Relaxed crystal structures

Sc2Te (Pnma), relaxed in r2SCAN:
{"group": "Pnma", "cell": {"a": 20.206, "b": 3.945, "c": 10.707}, "sites": [["Sc", "4c", 0.0091, 0.25, 0.1058], ["Sc", "4c", 0.1072, 0.25, 0.8401], ["Sc", "4c", 0.1642, 0.25, 0.5334], ["Sc", "4c", 0.2716, 0.25, 0.2535], ["Sc", "4c", 0.3633, 0.25, 0.5685], ["Sc", "4c", 0.4683, 0.25, 0.8795], ["Te", "4c", 0.1254, 0.25, 0.2764], ["Te", "4c", 0.2351, 0.25, 0.9685], ["Te", "4c", 0.4248, 0.25, 0.1435]]}

NaGaTe2 (I4/mcm), relaxed in r2SCAN:
{"group": "I4/mcm", "cell": {"a": 8.246, "c": 6.857}, "sites": [["Na", "4a", 0, 0, 0.25], ["Ga", "4b", 0, 0.5, 0.25], ["Te", "8h", 0.1734, 0.6734, 0]]}

NaGaTe2 (I4/mcm), relaxed in r2SCANh:
{"group": "I4/mcm", "cell": {"a": 8.239, "c": 6.849}, "sites": [["Na", "4a", 0, 0, 0.25], ["Ga", "4b", 0, 0.5, 0.25], ["Te", "8h", 0.1727, 0.6727, 0]]}

K2ZrTe3 (P21/c), relaxed in r2SCAN:
{"group": "P2_1/c", "cell": {"a": 9.102, "b": 14.346, "c": 7.07, "beta": 105.55}, "sites": [["K", "4e", 0.1076, 0.1367, 0.0543], ["K", "4e", 0.3393, 0.0349, 0.6598], ["Zr", "4e", 0.2919, 0.7495, 0.3035], ["Te", "4e", 0.0733, 0.6524, -0.0028], ["Te", "4e", 0.2756, 0.586, 0.5682], ["Te", "4e", 0.4652, 0.1868, 0.3461]]}

RbAgHfTe3 (P21/m), relaxed in r2SCAN:
{"group": "P2_1/m", "cell": {"a": 9.203, "b": 4.246, "c": 10.916, "beta": 111.9}, "sites": [["Rb", "2e", 0.2515, 0.25, 0.2184], ["Ag", "2e", 0.4265, 0.25, 0.902], ["Hf", "2e", 0.8081, 0.25, 0.3341], ["Te", "2e", 0.3948, 0.25, 0.638], ["Te", "2e", 0.7607, 0.25, 0.0632], ["Te", "2e", 0.9563, 0.25, 0.6278]]}

Cu2SiTe3 (Cc), relaxed in r2SCAN:
{"group": "Cc", "cell": {"a": 7.226, "b": 12.595, "c": 7.246, "beta": 108.99}, "sites": [["Cu", "4a", 0, 0.0851, 0], ["Cu", "4a", 0.0126, 0.2528, 0.5037], ["Si", "4a", 0.0221, 0.4151, 0.0196], ["Te", "4a", 0.3807, 0.084, 0.1343], ["Te", "4a", 0.386, 0.2476, 0.632], ["Te", "4a", 0.3903, 0.4153, 0.1264]]}
